Relaxed crystal structures

ZrMo2O8 (C2/c), relaxed in HSEsol:
{"group": "C2/c", "cell": {"a": 11.358, "b": 7.865, "c": 7.394, "beta": 122.11}, "sites": [["Zr", "4e", 0, 0.0194, 0.25], ["Mo", "8f", 0.2169, 0.2777, 0.7584], ["O", "8f", 0.0937, 0.113, 0.5805], ["O", "8f", 0.1319, 0.4601, 0.666], ["O", "8f", 0.1465, 0.2038, 0.2863], ["O", "8f", 0.1545, 0.1638, 0.9388]]}
